Relaxed surfaces of Sn4HfTa3Ir4 (P-43m)

Miller indices refer to the conventional cell with roughly a = 6.2 Å. A slab's termination, or an adsorbate's site, needn't be the most stable one. Unless it was free, the lattice is the bulk crystal's, which may come from another functional.

A (111) slab (3 Hf, 12 Ir, 12 Sn and 9 Ta atoms), relaxed in r2SCAN with the first 12 atoms held:
36
Lattice="8.8063 0 0 4.4032 7.6265 0 0 0 23.9879" pbc="T T F"
Ta 2.202 1.271 11.095
Ta 6.605 1.271 11.095
Ta 4.403 5.084 11.095
Hf 8.806 5.084 11.095
Ir 4.403 2.542 11.94
Ir 8.806 2.491 12.012
Ir 6.56 6.381 12.012
Ir 11.052 6.381 12.012
Sn 0 0 12.893
Sn 4.403 0 12.893
Sn 2.202 3.813 12.893
Sn 6.605 3.813 12.893
Hf 0 0 7.555
Ta 6.608 3.815 7.686
Ta 11.004 3.815 7.686
Ta 8.806 7.622 7.686
Ir 8.806 5.084 8.29
Ir 2.239 1.293 8.381
Ir 6.568 1.293 8.381
Ir 4.403 5.041 8.381
Sn 4.403 2.542 9.299
Sn 8.806 2.528 9.297
Sn 6.593 6.362 9.297
Sn 11.02 6.362 9.297
Hf 4.403 2.542 14.723
Ta 8.806 2.544 14.706
Ta 6.606 6.355 14.706
Ta 11.007 6.355 14.706
Ir 0 0 15.523
Ir 6.655 3.842 15.559
Ir 10.958 3.842 15.559
Ir 8.806 7.569 15.559
Sn 2.189 1.264 16.362
Sn 6.617 1.264 16.362
Sn 4.403 5.099 16.362
Sn 8.806 5.084 16.453

A (110) slab (3 Hf, 12 Ir, 12 Sn and 9 Ta atoms), relaxed in r2SCAN with the first 12 atoms held:
36
Lattice="6.227 0 0 0 8.8063 0 0 0 26.0523" pbc="T T F"
Ta 0 2.202 11.948
Sn 3.114 2.202 11.948
Ir 1.525 4.403 11.903
Ta 0 6.605 11.948
Sn 3.114 6.605 11.948
Ir 1.525 0 11.992
Sn 0 0 14.149
Ta 3.114 0 14.149
Ir 4.702 2.157 14.149
Sn 0 4.403 14.149
Hf 3.114 4.403 14.149
Ir 4.702 6.649 14.149
Sn 3.367 2.219 7.258
Sn 3.367 6.587 7.258
Ir 1.492 0 7.611
Ta 0.074 2.197 7.731
Ir 1.58 4.403 7.677
Ta 0.074 6.609 7.731
Hf 3.061 0 9.686
Ir 4.717 2.239 9.726
Ta 3.082 4.403 9.716
Ir 4.717 6.567 9.726
Sn 6.181 0 9.811
Sn 6.206 4.403 9.787
Ir 1.556 0 16.347
Sn 3.074 2.202 16.289
Sn 3.074 6.604 16.289
Ta 6.188 2.212 16.37
Ir 1.525 4.403 16.432
Ta 6.188 6.594 16.37
Hf 3.21 0 18.426
Ir 4.714 2.269 18.406
Ta 3.18 4.403 18.381
Ir 4.714 6.538 18.406
Sn 0.049 0 18.668
Sn 0.238 4.403 18.897

A (100) slab (2 Hf, 8 Ir, 8 Sn and 6 Ta atoms), relaxed in r2SCAN with the first 10 atoms held:
24
Lattice="6.227 0 0 0 6.227 0 0 0 27.454" pbc="T T F"
Ta 0 0 12.139
Sn 3.114 0 12.139
Sn 0 3.114 12.139
Hf 3.114 3.114 12.139
Ir 4.702 1.525 13.727
Ir 1.525 4.702 13.727
Sn 0 0 15.252
Ta 3.114 0 15.252
Ta 0 3.114 15.252
Sn 3.114 3.114 15.252
Ir 1.58 4.647 7.782
Sn 6.015 0.212 8.753
Sn 3.342 2.885 8.814
Ta 0.142 3.251 9.188
Ta 2.976 6.085 9.188
Ir 1.518 1.507 10.548
Ir 4.72 4.709 10.548
Ir 1.534 1.539 16.784
Ir 4.688 4.693 16.784
Ta 6.158 0.069 18.235
Hf 3.241 2.986 18.284
Sn 0.168 3.275 18.519
Sn 2.952 6.059 18.519
Ir 4.773 1.454 19.649

A (221) slab (5 Hf, 20 Ir, 20 Sn and 15 Ta atoms), relaxed in r2SCAN with the first 20 atoms held:
60
Lattice="8.8063 0 0 4.4032 13.2095 0 0 0 25.3784" pbc="T T F"
Ir 4.403 5.122 11.08
Ir 8.806 5.093 11.164
Ta 0 0 11.651
Hf 4.403 0 11.651
Sn 2.202 6.605 11.651
Sn 6.605 6.605 11.651
Ir 2.157 1.497 12.181
Ir 6.649 1.497 12.181
Sn 4.403 2.935 12.689
Sn 8.806 2.935 12.689
Ta 6.605 9.54 12.689
Ta 11.008 9.54 12.689
Ir 4.403 10.993 13.156
Ir 8.806 10.964 13.24
Hf 4.403 5.871 13.727
Ta 8.806 5.871 13.727
Sn 6.605 12.476 13.727
Sn 11.008 12.476 13.727
Ir 6.649 7.368 14.256
Ir 10.964 7.368 14.256
Hf 8.806 1.499 7.668
Ta 4.403 1.559 7.796
Ir 2.268 2.902 8.211
Ir 6.538 2.902 8.211
Sn 4.403 4.704 8.314
Sn 8.806 4.405 8.481
Ta 6.61 11.027 8.698
Ta 11.003 11.027 8.698
Ir 8.806 12.441 8.968
Ir 4.403 12.417 9.053
Sn 2.188 0.667 9.632
Sn 6.618 0.667 9.632
Hf 8.806 7.342 9.599
Ta 4.403 7.319 9.676
Ir 6.573 8.824 10.084
Ir 11.04 8.824 10.084
Ta 2.213 3.654 10.64
Ta 6.594 3.654 10.64
Sn 4.403 10.245 10.605
Sn 8.806 10.251 10.62
Sn 4.403 8.789 14.665
Sn 8.806 8.796 14.697
Ta 2.203 2.241 14.813
Ta 6.603 2.241 14.813
Ir 8.806 3.682 15.224
Ir 4.403 3.625 15.284
Hf 4.403 11.664 15.846
Ta 8.806 11.672 15.846
Sn 2.198 5.145 15.932
Sn 6.609 5.145 15.932
Ir 6.648 13.167 16.281
Ir 10.965 13.167 16.281
Sn 8.806 1.387 16.642
Sn 4.403 1.395 16.718
Ta 6.605 8.036 16.682
Ta 11.007 8.036 16.682
Ir 4.403 9.393 17.225
Ir 8.806 9.453 17.215
Sn 6.612 10.881 17.784
Sn 11.001 10.881 17.784
